Relaxed structures from a DFT study of interstitial O at the Frank partial of interstitial type in Si (Fd-3m)

They can include metastable forms and reference structures, such as a clean host or a free molecule. Learned potentials proposed many of the starting structures, and made any amorphous part.

The defect in the dipole's cell (OSi624), relaxed in r2SCAN:
625
Lattice="20.0514 -20.3168 -0.0005 20.2121 20.3168 -0.0013 0 0 15.3992" pbc="T T T"
Si 25.357 -12.393 0.02
Si 18.646 -9.758 0.021
Si 14.113 -9.167 0.008
Si 20.895 -9.011 0.039
Si 14.131 -6.774 0.045
Si 25.561 6.785 0.043
Si 18.796 9.02 0.037
Si 25.578 9.178 0.004
Si 21.044 9.77 0.017
Si 14.332 12.402 0.016
Si 25.37 -10.05 0.057
Si 27.655 -9.521 0.099
Si 27.649 -7.14 0.112
Si 20.918 -6.66 0.078
Si 29.912 -6.554 0.122
Si 23.197 -5.975 0.096
Si 16.365 -5.9 0.068
Si 23.24 -3.599 0.134
Si 16.379 -3.519 0.117
Si 11.797 -2.813 0.121
Si 18.658 -2.739 0.125
Si 21.035 2.749 0.124
Si 27.894 2.815 0.119
Si 23.313 3.529 0.114
Si 16.45 3.604 0.137
Si 23.327 5.91 0.065
Si 16.493 5.98 0.097
Si 9.776 6.562 0.13
Si 18.772 6.669 0.076
Si 12.04 7.145 0.116
Si 12.035 9.527 0.098
Si 14.319 10.058 0.055
Si 29.929 -4.155 0.158
Si 25.527 -2.897 0.154
Si 18.709 -0.367 0.188
Si 20.985 0.376 0.185
Si 14.164 2.895 0.165
Si 9.758 4.165 0.176
Si 25.54 -0.475 0.254
Si 14.174 0.473 0.278
Si 11.914 -0.296 0.424
Si 27.799 0.301 0.39
O 30.637 1.036 0.442
Si 8.302 -1.34 1.474
Si 6.014 -1.136 1.599
Si 33.69 -1.103 1.647
Si 33.75 1.158 1.629
Si 19.745 -19.146 1.749
Si 35.808 -1.94 1.729
Si 5.958 1.125 1.657
Si 3.849 1.956 1.74
Si 37.809 1.981 1.73
Si 22.086 18.349 1.732
Si 19.939 19.16 1.748
Si 17.561 -15.994 1.841
Si 6.385 -4.768 1.843
Si 8.503 -3.636 1.842
Si 31.51 1.517 1.761
Si 22.129 16.008 1.835
Si 24.12 -16.061 1.871
Si 19.756 -15.203 1.857
Si 26.442 -13.252 1.944
Si 13.096 -13.168 1.884
Si 19.754 -12.871 1.901
Si 15.276 -12.212 1.897
Si 21.989 -12.143 1.921
Si 15.277 -9.86 1.932
Si 10.807 -9.576 1.897
Si 17.504 -9.011 1.95
Si 10.854 -7.196 1.891
Si 33.326 -4.728 1.892
Si 35.621 -4.243 1.864
Si 31.21 3.785 1.944
Si 6.363 4.74 1.899
Si 33.338 4.836 1.867
Si 28.841 7.207 1.894
Si 22.193 9.03 1.945
Si 28.886 9.588 1.893
Si 24.421 9.888 1.926
Si 17.703 12.155 1.916
Si 24.429 12.245 1.887
Si 19.937 12.884 1.895
Si 26.612 13.223 1.868
Si 13.247 13.262 1.939
Si 19.934 15.215 1.852
Si 28.738 -10.44 2.027
Si 22.01 -9.807 1.961
Si 24.286 -9.18 1.984
Si 30.995 -7.49 2.032
Si 24.308 -6.816 2.017
Si 17.519 -6.651 1.989
Si 26.59 -6.196 2.041
Si 12.975 -6.032 1.973
Si 19.78 -5.879 2.006
Si 12.965 -3.595 2.036
Si 19.812 -3.516 2.046
Si 15.225 -2.736 2.049
Si 24.47 2.745 2.044
Si 19.882 3.529 2.045
Si 26.728 3.608 2.031
Si 19.914 5.893 2.004
Si 26.718 6.046 1.972
Si 13.106 6.209 2.044
Si 22.176 6.668 1.986
Si 15.386 6.828 2.018
Si 8.694 7.498 2.04
Si 15.407 9.191 1.981
Si 17.682 9.819 1.958
Si 10.952 10.447 2.026
Si 26.63 -3.787 2.072
Si 28.911 -3.134 2.124
Si 22.1 -2.787 2.061
Si 22.134 -0.411 2.113
Si 17.569 0.422 2.12
Si 17.594 2.798 2.064
Si 10.792 3.157 2.135
Si 13.07 3.801 2.08
Si 15.303 -0.341 2.175
Si 24.406 0.347 2.155
Si 28.839 -0.687 2.404
Si 10.878 0.719 2.424
Si 8.829 -0.07 3.336
Si 30.863 0.084 3.435
Si 5.036 -1.927 3.546
Si 32.534 -1.579 3.595
Si 2.881 -1.159 3.647
Si 7.158 1.595 3.577
Si 34.7 1.952 3.576
Si 20.761 -18.342 3.678
Si 36.831 -1.143 3.652
Si 2.847 1.155 3.663
Si 36.842 1.172 3.665
Si 18.92 18.354 3.673
Si 20.833 -16 3.777
Si 23.05 -15.262 3.798
Si 16.479 -15.221 3.778
Si 16.437 -12.9 3.817
Si 23.079 -12.948 3.842
Si 18.648 -12.095 3.831
Si 11.951 -10.222 3.828
Si 9.705 -6.542 3.806
Si 5.181 -4.216 3.758
Si 9.726 -4.151 3.79
Si 32.247 -3.868 3.817
Si 7.446 3.881 3.82
Si 29.94 4.232 3.849
Si 34.526 4.24 3.774
Si 29.967 6.604 3.839
Si 32.12 7.734 3.811
Si 27.739 10.248 3.82
Si 21.049 12.111 3.824
Si 27.782 12.612 3.797
Si 23.261 12.919 3.808
Si 16.612 12.961 3.837
Si 23.225 15.241 3.766
Si 16.642 15.275 3.793
Si 18.859 16.012 3.772
Si 25.358 -12.391 3.87
Si 25.373 -10.048 3.906
Si 18.651 -9.754 3.871
Si 27.657 -9.518 3.948
Si 14.115 -9.16 3.86
Si 20.899 -9.007 3.889
Si 14.131 -6.769 3.896
Si 20.922 -6.656 3.927
Si 23.202 -5.968 3.945
Si 16.366 -5.897 3.918
Si 23.327 5.91 3.914
Si 16.493 5.98 3.946
Si 18.772 6.669 3.925
Si 25.56 6.787 3.892
Si 18.796 9.02 3.886
Si 25.578 9.18 3.854
Si 12.036 9.527 3.947
Si 21.044 9.77 3.866
Si 14.32 10.058 3.904
Si 14.333 12.402 3.864
Si 27.653 -7.135 3.962
Si 29.916 -6.552 3.972
Si 29.935 -4.154 4.014
Si 23.246 -3.592 3.982
Si 16.38 -3.517 3.967
Si 25.533 -2.881 4.006
Si 11.797 -2.813 3.97
Si 18.659 -2.738 3.974
Si 18.712 -0.366 4.035
Si 20.989 0.377 4.031
Si 21.035 2.749 3.973
Si 27.894 2.841 3.972
Si 14.164 2.895 4.014
Si 23.313 3.529 3.962
Si 16.45 3.604 3.986
Si 9.758 4.165 4.025
Si 9.777 6.562 3.979
Si 12.04 7.145 3.965
Si 25.528 -0.458 4.115
Si 14.173 0.473 4.127
Si 11.913 -0.295 4.274
Si 27.792 0.313 4.259
Si 8.301 -1.34 5.324
Si 6.013 -1.137 5.449
Si 31.4 1.366 5.37
Si 33.749 -1.107 5.512
Si 5.956 1.125 5.506
Si 33.69 1.155 5.459
Si 19.768 -19.148 5.607
Si 35.854 -1.944 5.59
Si 3.847 1.956 5.588
Si 37.841 1.983 5.595
Si 22.087 18.348 5.579
Si 19.939 19.157 5.594
Si 24.12 -16.061 5.72
Si 17.571 -15.992 5.695
Si 19.763 -15.2 5.71
Si 13.082 -13.201 5.728
Si 15.266 -12.228 5.745
Si 10.852 -7.19 5.744
Si 6.385 -4.769 5.692
Si 33.33 -4.73 5.742
Si 35.625 -4.244 5.716
Si 8.503 -3.636 5.692
Si 31.19 3.665 5.714
Si 6.364 4.74 5.748
Si 33.312 4.79 5.704
Si 24.429 12.246 5.737
Si 19.938 12.883 5.745
Si 26.612 13.222 5.718
Si 19.936 15.215 5.702
Si 22.13 16.006 5.685
Si 26.443 -13.251 5.793
Si 19.758 -12.869 5.752
Si 21.992 -12.142 5.771
Si 15.272 -9.871 5.78
Si 22.011 -9.807 5.811
Si 10.805 -9.566 5.752
Si 24.286 -9.18 5.833
Si 17.501 -9.016 5.799
Si 17.517 -6.655 5.839
Si 12.974 -6.029 5.824
Si 26.712 6.054 5.826
Si 22.175 6.668 5.835
Si 28.822 7.243 5.766
Si 22.192 9.03 5.794
Si 15.408 9.191 5.831
Si 28.877 9.613 5.757
Si 17.683 9.819 5.807
Si 24.42 9.888 5.776
Si 17.703 12.155 5.765
Si 13.251 13.261 5.789
Si 28.739 -10.438 5.876
Si 30.999 -7.489 5.882
Si 24.307 -6.817 5.867
Si 26.587 -6.198 5.89
Si 19.779 -5.881 5.855
Si 26.624 -3.79 5.923
Si 12.965 -3.593 5.886
Si 19.811 -3.517 5.895
Si 22.1 -2.787 5.91
Si 15.225 -2.735 5.899
Si 17.593 2.798 5.913
Si 24.465 2.75 5.897
Si 19.881 3.529 5.894
Si 26.723 3.615 5.887
Si 13.07 3.801 5.93
Si 19.913 5.893 5.853
Si 13.107 6.208 5.893
Si 15.386 6.827 5.867
Si 8.694 7.498 5.889
Si 10.954 10.447 5.875
Si 28.902 -3.144 5.973
Si 22.125 -0.41 5.965
Si 15.303 -0.34 6.023
Si 17.569 0.422 5.967
Si 24.391 0.353 6.012
Si 10.791 3.156 5.984
Si 28.815 -0.702 6.264
Si 10.877 0.718 6.274
Si 8.827 -0.07 7.186
Si 30.862 0.076 7.195
Si 5.036 -1.928 7.395
Si 32.54 -1.584 7.425
Si 7.155 1.595 7.426
Si 34.672 1.945 7.401
Si 20.776 -18.342 7.535
Si 2.881 -1.16 7.496
Si 36.855 -1.142 7.512
Si 2.858 1.153 7.517
Si 36.824 1.172 7.499
Si 18.938 18.353 7.529
Si 20.837 -16 7.629
Si 23.052 -15.262 7.649
Si 16.471 -15.226 7.624
Si 5.182 -4.218 7.609
Si 9.725 -4.148 7.641
Si 34.516 4.233 7.617
Si 23.226 15.241 7.616
Si 16.643 15.273 7.644
Si 18.86 16.011 7.623
Si 16.432 -12.904 7.665
Si 23.08 -12.948 7.693
Si 25.359 -12.391 7.719
Si 18.645 -12.098 7.68
Si 11.953 -10.23 7.674
Si 18.648 -9.757 7.72
Si 14.114 -9.164 7.708
Si 20.896 -9.009 7.739
Si 14.131 -6.772 7.745
Si 9.704 -6.538 7.659
Si 32.247 -3.871 7.663
Si 7.446 3.881 7.669
Si 29.963 4.174 7.657
Si 29.983 6.565 7.664
Si 25.555 6.79 7.746
Si 32.12 7.723 7.655
Si 18.796 9.02 7.735
Si 25.574 9.183 7.707
Si 21.045 9.77 7.716
Si 27.73 10.261 7.68
Si 21.049 12.111 7.674
Si 14.335 12.399 7.714
Si 27.779 12.622 7.654
Si 23.262 12.919 7.659
Si 16.614 12.959 7.687
Si 25.373 -10.048 7.756
Si 27.657 -9.519 7.798
Si 27.652 -7.137 7.811
Si 20.919 -6.659 7.776
Si 29.916 -6.555 7.821
Si 23.198 -5.971 7.795
Si 16.365 -5.899 7.767
Si 23.24 -3.595 7.832
Si 16.379 -3.519 7.816
Si 11.797 -2.811 7.821
Si 18.656 -2.739 7.823
Si 21.032 2.75 7.823
Si 27.892 2.829 7.82
Si 23.309 3.532 7.814
Si 16.45 3.604 7.836
Si 23.322 5.913 7.766
Si 16.493 5.98 7.796
Si 9.776 6.561 7.829
Si 18.772 6.669 7.775
Si 12.04 7.143 7.815
Si 12.036 9.525 7.796
Si 14.321 10.056 7.753
Si 29.934 -4.158 7.861
Si 25.526 -2.886 7.856
Si 18.705 -0.366 7.885
Si 20.978 0.377 7.88
Si 14.164 2.895 7.864
Si 9.758 4.165 7.875
Si 25.512 -0.463 7.965
Si 14.174 0.474 7.977
Si 11.914 -0.295 8.124
Si 27.771 0.307 8.106
Si 31.406 1.361 9.138
Si 8.299 -1.339 9.175
Si 6.011 -1.136 9.299
Si 33.692 1.15 9.3
Si 35.853 -1.947 9.434
Si 33.746 -1.113 9.351
Si 5.959 1.125 9.359
Si 3.851 1.955 9.443
Si 37.828 1.981 9.433
Si 22.092 18.348 9.433
Si 19.76 -19.147 9.451
Si 17.566 -15.994 9.542
Si 6.384 -4.766 9.546
Si 8.502 -3.634 9.544
Si 33.307 4.782 9.549
Si 22.131 16.007 9.535
Si 19.947 19.158 9.45
Si 24.12 -16.061 9.571
Si 19.759 -15.203 9.558
Si 26.442 -13.252 9.643
Si 13.079 -13.208 9.575
Si 19.755 -12.872 9.601
Si 15.262 -12.232 9.593
Si 21.989 -12.145 9.62
Si 15.27 -9.875 9.629
Si 10.805 -9.574 9.598
Si 17.498 -9.019 9.648
Si 10.853 -7.195 9.592
Si 33.328 -4.734 9.59
Si 35.624 -4.246 9.565
Si 31.188 3.649 9.553
Si 6.364 4.739 9.598
Si 28.835 7.213 9.598
Si 22.191 9.031 9.646
Si 28.883 9.593 9.598
Si 24.419 9.889 9.628
Si 17.704 12.154 9.615
Si 24.428 12.247 9.589
Si 19.938 12.883 9.595
Si 26.61 13.226 9.575
Si 13.25 13.258 9.638
Si 19.936 15.214 9.552
Si 28.739 -10.441 9.725
Si 22.008 -9.81 9.66
Si 24.283 -9.184 9.683
Si 30.998 -7.495 9.73
Si 24.303 -6.822 9.716
Si 17.514 -6.658 9.688
Si 26.582 -6.205 9.739
Si 12.974 -6.032 9.674
Si 19.776 -5.884 9.704
Si 12.965 -3.595 9.736
Si 19.807 -3.52 9.744
Si 15.225 -2.736 9.749
Si 24.462 2.747 9.745
Si 19.88 3.529 9.745
Si 26.723 3.607 9.735
Si 19.913 5.893 9.705
Si 26.714 6.046 9.672
Si 13.106 6.209 9.743
Si 22.174 6.669 9.688
Si 15.387 6.827 9.717
Si 8.694 7.497 9.738
Si 15.408 9.19 9.68
Si 17.683 9.818 9.657
Si 10.953 10.444 9.724
Si 26.616 -3.799 9.77
Si 28.893 -3.155 9.816
Si 22.093 -2.79 9.759
Si 22.11 -0.413 9.811
Si 17.569 0.422 9.82
Si 17.593 2.798 9.764
Si 10.792 3.157 9.834
Si 13.07 3.801 9.78
Si 15.303 -0.341 9.874
Si 24.37 0.349 9.855
Si 28.796 -0.716 10.094
Si 10.878 0.719 10.124
Si 8.829 -0.07 11.037
Si 30.864 0.061 10.951
Si 5.035 -1.925 11.248
Si 34.675 1.944 11.244
Si 32.538 -1.594 11.261
Si 36.825 1.171 11.345
Si 7.159 1.595 11.278
Si 20.764 -18.343 11.383
Si 2.881 -1.158 11.351
Si 36.847 -1.143 11.36
Si 2.849 1.155 11.366
Si 18.932 18.353 11.379
Si 20.832 -16.001 11.479
Si 23.049 -15.264 11.499
Si 16.468 -15.228 11.472
Si 23.078 -12.951 11.542
Si 16.43 -12.907 11.514
Si 18.642 -12.1 11.529
Si 11.952 -10.234 11.523
Si 9.705 -6.542 11.507
Si 5.179 -4.214 11.46
Si 9.726 -4.151 11.491
Si 32.24 -3.879 11.509
Si 7.447 3.881 11.52
Si 29.962 4.161 11.503
Si 34.513 4.231 11.463
Si 29.984 6.553 11.51
Si 32.118 7.718 11.502
Si 27.74 10.244 11.527
Si 21.048 12.111 11.526
Si 27.783 12.61 11.501
Si 23.26 12.92 11.51
Si 16.614 12.958 11.537
Si 23.224 15.242 11.467
Si 16.644 15.271 11.492
Si 18.86 16.011 11.472
Si 25.357 -12.395 11.569
Si 25.369 -10.052 11.605
Si 18.645 -9.76 11.57
Si 27.654 -9.524 11.646
Si 14.113 -9.166 11.557
Si 20.893 -9.013 11.588
Si 14.131 -6.774 11.595
Si 20.915 -6.662 11.626
Si 23.193 -5.977 11.644
Si 16.365 -5.9 11.617
Si 23.326 5.91 11.616
Si 16.493 5.98 11.646
Si 18.771 6.669 11.626
Si 25.561 6.786 11.595
Si 18.795 9.02 11.586
Si 25.578 9.178 11.555
Si 12.036 9.526 11.647
Si 21.043 9.771 11.568
Si 14.32 10.055 11.603
Si 14.335 12.397 11.563
Si 27.648 -7.144 11.659
Si 29.913 -6.564 11.667
Si 29.926 -4.171 11.704
Si 23.233 -3.602 11.68
Si 16.379 -3.519 11.666
Si 25.516 -2.898 11.703
Si 11.797 -2.813 11.671
Si 18.657 -2.739 11.675
Si 18.708 -0.367 11.738
Si 20.983 0.376 11.735
Si 21.033 2.749 11.674
Si 27.886 2.818 11.669
Si 14.164 2.895 11.714
Si 23.311 3.529 11.665
Si 16.45 3.604 11.686
Si 9.758 4.165 11.725
Si 9.776 6.562 11.679
Si 12.04 7.144 11.665
Si 25.487 -0.473 11.798
Si 14.174 0.473 11.827
Si 27.732 0.289 11.926
Si 11.914 -0.295 11.974
Si 31.405 1.354 12.872
Si 8.302 -1.34 13.024
Si 6.015 -1.136 13.15
Si 33.68 1.144 13.131
Si 33.734 -1.118 13.195
Si 5.957 1.126 13.208
Si 19.751 -19.147 13.304
Si 35.844 -1.949 13.283
Si 3.848 1.956 13.291
Si 37.817 1.98 13.286
Si 22.085 18.349 13.285
Si 19.938 19.158 13.302
Si 24.119 -16.061 13.421
Si 17.559 -15.995 13.392
Si 19.754 -15.205 13.408
Si 13.076 -13.212 13.423
Si 15.26 -12.234 13.442
Si 10.807 -9.577 13.447
Si 10.854 -7.197 13.441
Si 6.385 -4.768 13.393
Si 33.33 -4.739 13.434
Si 35.624 -4.248 13.412
Si 8.503 -3.636 13.392
Si 31.189 3.623 13.399
Si 6.363 4.74 13.448
Si 33.3 4.777 13.394
Si 24.429 12.245 13.438
Si 19.937 12.884 13.446
Si 26.611 13.223 13.419
Si 19.934 15.216 13.403
Si 22.129 16.008 13.386
Si 26.442 -13.252 13.493
Si 19.751 -12.875 13.45
Si 21.985 -12.149 13.47
Si 15.269 -9.876 13.479
Si 22.003 -9.816 13.51
Si 24.276 -9.193 13.532
Si 17.498 -9.02 13.498
Si 17.515 -6.658 13.538
Si 12.975 -6.033 13.523
Si 26.719 6.043 13.522
Si 22.176 6.668 13.536
Si 28.846 7.198 13.454
Si 22.192 9.03 13.495
Si 15.407 9.191 13.532
Si 28.889 9.582 13.45
Si 17.682 9.819 13.508
Si 24.42 9.888 13.476
Si 17.703 12.155 13.466
Si 13.249 13.254 13.486
Si 28.738 -10.44 13.576
Si 30.996 -7.491 13.581
Si 24.292 -6.834 13.565
Si 26.568 -6.226 13.588
Si 19.777 -5.884 13.555
Si 26.594 -3.83 13.617
Si 12.965 -3.595 13.586
Si 19.809 -3.52 13.595
Si 22.097 -2.79 13.611
Si 15.225 -2.737 13.599
Si 24.467 2.744 13.595
Si 17.593 2.798 13.614
Si 19.881 3.529 13.595
Si 26.727 3.606 13.587
Si 13.07 3.801 13.63
Si 19.913 5.892 13.554
Si 13.106 6.209 13.594
Si 15.386 6.828 13.568
Si 8.694 7.497 13.589
Si 10.952 10.446 13.575
Si 28.86 -3.194 13.654
Si 22.124 -0.413 13.667
Si 15.303 -0.341 13.725
Si 24.391 0.347 13.713
Si 17.569 0.421 13.67
Si 10.792 3.157 13.684
Si 28.723 -0.778 13.872
Si 10.878 0.719 13.974
Si 30.804 -0.035 14.592
Si 8.829 -0.07 14.886
Si 5.036 -1.927 15.096
Si 32.506 -1.598 15.1
Si 7.158 1.596 15.127
Si 34.639 1.952 15.085
Si 20.764 -18.343 15.232
Si 2.882 -1.159 15.198
Si 36.83 -1.14 15.212
Si 2.849 1.154 15.215
Si 36.794 1.174 15.191
Si 18.919 18.357 15.231
Si 20.833 -16.001 15.327
Si 23.049 -15.263 15.348
Si 16.462 -15.227 15.323
Si 5.181 -4.216 15.308
Si 9.726 -4.152 15.34
Si 34.501 4.239 15.316
Si 27.782 12.612 15.348
Si 23.225 15.241 15.316
Si 16.641 15.273 15.343
Si 18.856 16.014 15.323
Si 16.429 -12.904 15.364
Si 23.078 -12.949 15.392
Si 18.642 -12.099 15.379
Si 11.951 -10.238 15.372
Si 9.705 -6.542 15.356
Si 32.245 -3.886 15.353
Si 7.446 3.881 15.37
Si 29.987 4.117 15.374
Si 29.996 6.521 15.367
Si 32.121 7.713 15.355
Si 27.738 10.248 15.37
Si 21.049 12.111 15.374
Si 23.261 12.92 15.358
Si 16.612 12.959 15.388
